Relaxed structures from a DFT study of these cases:
- Ta in place of one Al atom in the top plane of the Al/Sc-terminated Al3Sc(111) surface
- Ta in place of one Al atom 2.5 Å below the Al/Sc-terminated Al3Sc(111) surface
- Ta in place of one Al atom 4.9 Å below the Al/Sc-terminated Al3Sc(111) surface

They can include metastable forms, forms that only their symmetry keeps from distorting, and reference structures, such as a clean host or a free molecule. Many lattices were held, and may come from another functional. Learned potentials proposed many of the starting structures, and made any amorphous part.

A slab (53 Al, 18 Sc and 1 Ta atoms), relaxed in rev-vdW-DF2 with the first 24 atoms held:
72
Lattice="10.0212 0 0 -5.0106 8.6786 0 0 0 25.3" pbc="T T F"
Sc 3.34 0 5.5
Al 8.351 0 5.5
Al 0.835 1.446 5.5
Al 5.846 1.446 5.5
Sc -1.67 2.893 5.5
Al 3.34 2.893 5.5
Al 0.835 4.339 5.5
Al 5.846 4.339 5.5
Al -1.67 5.786 5.5
Sc 3.34 5.786 5.5
Al -4.176 7.232 5.5
Al 0.835 7.232 5.5
Al 1.67 0 7.862
Sc 6.681 0 7.862
Al -0.835 1.446 7.862
Al 4.176 1.446 7.862
Sc 1.67 2.893 7.862
Al 6.681 2.893 7.862
Al -0.835 4.339 7.862
Al 4.175 4.339 7.862
Sc -3.34 5.786 7.862
Al 1.67 5.786 7.862
Al -0.835 7.232 7.862
Al 4.175 7.232 7.862
Sc -0.001 0.003 10.245
Al 5.015 0.003 10.243
Al 2.503 1.449 10.242
Al 7.516 1.446 10.239
Al 0.004 2.894 10.235
Sc 5.014 2.893 10.245
Al -2.505 4.343 10.235
Al 2.502 4.337 10.24
Sc 0.002 5.789 10.24
Al 5.015 5.785 10.242
Al -2.505 7.228 10.24
Al 2.506 7.237 10.243
Al 8.359 0.008 12.619
Al 0.829 1.436 12.62
Al 5.849 1.457 12.619
Sc -1.661 2.908 12.61
Al 3.334 2.888 12.61
Al 0.84 4.34 12.607
Al 5.841 4.329 12.62
Al -1.671 5.79 12.607
Sc 3.342 5.78 12.616
Al 0.838 7.236 12.606
Al 5.845 7.223 12.611
Sc -1.676 8.677 12.616
Sc 1.665 8.667 14.95
Al 4.15 1.424 15.008
Al 9.136 1.468 15.05
Sc 1.659 2.889 14.954
Al 6.727 2.859 15.05
Al -0.847 4.317 15.014
Al 4.169 4.338 15.009
Al 1.708 5.767 15.022
Sc 6.685 5.773 14.954
Al 4.17 7.198 15.009
Al -0.868 7.255 15.022
Al -3.337 8.672 15.01
Sc 5.006 2.88 17.331
Sc 0.002 5.788 17.306
Sc 5.004 8.667 17.331
Al 2.502 1.416 17.448
Ta 7.487 1.394 17.379
Al 4.988 5.766 17.448
Al 4.992 0.021 17.475
Al -0.069 2.865 17.466
Al 7.529 4.264 17.465
Al 2.488 4.37 17.502
Al -2.468 7.233 17.502
Al 2.535 7.225 17.476

A slab (53 Al, 18 Sc and 1 Ta atoms), relaxed in rev-vdW-DF2 with the first 24 atoms held:
72
Lattice="10.0212 0 0 -5.0106 8.6786 0 0 0 25.3" pbc="T T F"
Sc 3.34 0 5.5
Al 8.351 0 5.5
Al 0.835 1.446 5.5
Al 5.846 1.446 5.5
Sc -1.67 2.893 5.5
Al 3.34 2.893 5.5
Al 0.835 4.339 5.5
Al 5.846 4.339 5.5
Al -1.67 5.786 5.5
Sc 3.34 5.786 5.5
Al -4.176 7.232 5.5
Al 0.835 7.232 5.5
Al 1.67 0 7.862
Sc 6.681 0 7.862
Al -0.835 1.446 7.862
Al 4.176 1.446 7.862
Sc 1.67 2.893 7.862
Al 6.681 2.893 7.862
Al -0.835 4.339 7.862
Al 4.175 4.339 7.862
Sc -3.34 5.786 7.862
Al 1.67 5.786 7.862
Al -0.835 7.232 7.862
Al 4.175 7.232 7.862
Sc 0.004 0 10.242
Al 5.015 0.001 10.238
Al 2.505 1.449 10.231
Al 7.515 1.445 10.232
Al 0.011 2.902 10.246
Sc 5.008 2.896 10.242
Al 2.502 4.34 10.242
Al -2.503 4.354 10.246
Sc 0.004 5.792 10.243
Al 5.013 5.787 10.232
Al -2.502 7.229 10.242
Al 2.504 7.236 10.238
Sc 3.336 0.003 12.616
Al 0.832 1.439 12.614
Al 5.837 1.435 12.618
Al 3.324 2.896 12.599
Sc 8.337 2.868 12.597
Al 5.841 4.333 12.614
Sc 3.345 5.783 12.616
Al -4.164 7.219 12.599
Al 0.83 7.222 12.622
Al 3.335 8.665 12.618
Al 0.791 4.35 12.674
Al -1.639 5.753 12.674
Al 4.166 1.4 15.014
Al -0.846 1.483 15.014
Sc 1.7 2.863 14.967
Al 6.719 2.901 15.014
Al 4.15 4.36 15.023
Al 1.635 5.758 15.027
Sc 6.641 5.796 14.967
Al -0.841 7.188 15.026
Al 4.141 7.2 15.015
Al -3.31 8.667 15.023
Sc 1.666 8.67 14.958
Ta -0.847 4.318 15.065
Sc 4.981 2.876 17.298
Sc 5.012 8.644 17.299
Al -0.034 2.849 17.413
Al 7.496 4.286 17.413
Sc 0.005 5.793 17.394
Al 4.95 0.007 17.472
Al 2.488 1.428 17.522
Al 7.523 1.457 17.484
Al 5.005 5.761 17.522
Al 2.543 7.183 17.474
Al 2.524 4.35 17.567
Al -2.504 7.253 17.567

A slab (53 Al, 18 Sc and 1 Ta atoms), relaxed in rev-vdW-DF2 with the first 24 atoms held:
72
Lattice="10.0212 0 0 -5.0106 8.6786 0 0 0 25.3" pbc="T T F"
Sc 3.34 0 5.5
Al 8.351 0 5.5
Al 0.835 1.446 5.5
Al 5.846 1.446 5.5
Sc -1.67 2.893 5.5
Al 3.34 2.893 5.5
Al 0.835 4.339 5.5
Al 5.846 4.339 5.5
Al -1.67 5.786 5.5
Sc 3.34 5.786 5.5
Al -4.176 7.232 5.5
Al 0.835 7.232 5.5
Al 1.67 0 7.862
Sc 6.681 0 7.862
Al -0.835 1.446 7.862
Al 4.176 1.446 7.862
Sc 1.67 2.893 7.862
Al 6.681 2.893 7.862
Al -0.835 4.339 7.862
Al 4.175 4.339 7.862
Sc -3.34 5.786 7.862
Al 1.67 5.786 7.862
Al -0.835 7.232 7.862
Al 4.175 7.232 7.862
Sc 10.013 0.001 10.241
Al 7.509 1.432 10.242
Al -0.013 2.893 10.229
Sc 4.99 2.857 10.219
Al 2.496 4.326 10.243
Sc 0.005 5.779 10.241
Al -2.513 7.218 10.246
Al 2.512 7.221 10.229
Al 2.485 1.448 10.257
Al 7.473 4.347 10.301
Al 5.039 5.753 10.301
Al 0.011 8.662 10.257
Al 0.832 1.405 12.626
Al 5.826 1.477 12.633
Sc -1.639 2.844 12.631
Al 3.377 2.892 12.634
Al 0.821 4.32 12.622
Ta 5.839 4.328 12.647
Al -1.743 5.75 12.618
Sc 3.282 5.789 12.631
Al 0.8 7.209 12.627
Al 5.851 7.152 12.618
Sc -1.677 8.667 12.623
Al 3.33 8.658 12.622
Al 4.138 1.382 15.044
Sc 1.644 2.855 14.974
Al 6.659 2.879 14.983
Al -0.864 4.268 15.044
Al 4.174 4.313 14.984
Sc 6.675 5.775 15.047
Al -0.853 7.22 15.008
Al 4.129 7.171 15.044
Sc 1.65 8.637 14.974
Al -3.342 8.657 15.008
Al 9.134 1.449 15.053
Al 1.698 5.742 15.053
Sc 4.981 2.841 17.327
Sc -0.028 5.74 17.304
Sc 4.985 8.632 17.304
Al 2.476 1.379 17.52
Al 7.509 1.426 17.547
Al -0.032 2.847 17.532
Al 2.492 4.323 17.548
Al 7.511 4.262 17.516
Al 4.947 5.743 17.516
Al 2.482 7.181 17.533
Al -0.044 8.619 17.52
Al -2.519 7.208 17.567
